Relaxed surfaces of Cd3TeS2 (Fdd2)

Miller indices refer to the conventional cell with roughly a = 8.7 Å, b = 26.1 Å, c = 12.3 Å. A slab's termination, or an adsorbate's site, needn't be the most stable one. Unless it was free, the lattice is the bulk crystal's, which may come from another functional.

A (010) slab (24 Cd, 16 S and 8 Te atoms), relaxed in r2SCAN+rVV10 with the first 24 atoms held:
48
Lattice="7.4221 0 0 -2.4644 7.0011 0 0 0 38.1114" pbc="T T F"
S 2.555 6.068 13.625
Cd 2.725 3.52 13.743
Te 0.085 2.585 13.792
Cd 4.969 6.802 13.822
Cd 3.702 0.002 15.595
S 3.812 2.557 15.838
S -1.126 6.053 15.838
Cd 6.185 3.509 16.081
Cd 0.192 0.055 17.855
Cd 2.542 3.262 17.934
Te 2.548 6.062 17.884
S 0.082 2.576 18.051
S 3.793 2.576 20.06
Cd 6.253 3.262 20.178
Te -1.164 6.062 20.227
Cd 3.903 0.055 20.257
Cd 2.474 3.509 22.03
S 0.101 2.557 22.273
S 2.585 6.053 22.273
Cd 7.413 0.002 22.516
Te 3.796 2.585 24.319
Cd 1.258 6.802 24.29
Cd -0.986 3.52 24.369
S -1.156 6.068 24.486
Te 3.614 2.702 6.997
S -1.218 6.151 7.132
Cd 5.99 3.8 7.826
Cd 3.389 0.107 7.882
Cd 7.373 0.051 9.086
S 0.085 2.588 9.389
Cd 2.515 3.491 9.46
S 2.564 6.087 9.458
Cd 6.193 3.321 11.444
Te -1.183 6.116 11.426
Cd 3.926 0.052 11.556
S 3.756 2.607 11.555
Cd 0.215 0.052 26.555
S 0.045 2.607 26.556
Cd 2.482 3.321 26.667
Te 2.528 6.116 26.685
S 3.796 2.588 28.723
Cd -1.196 3.491 28.652
S -1.147 6.087 28.654
Cd 3.662 0.051 29.025
Cd 7.1 0.107 30.229
Cd 2.279 3.8 30.286
S 2.493 6.151 30.979
Te -0.097 2.702 31.114
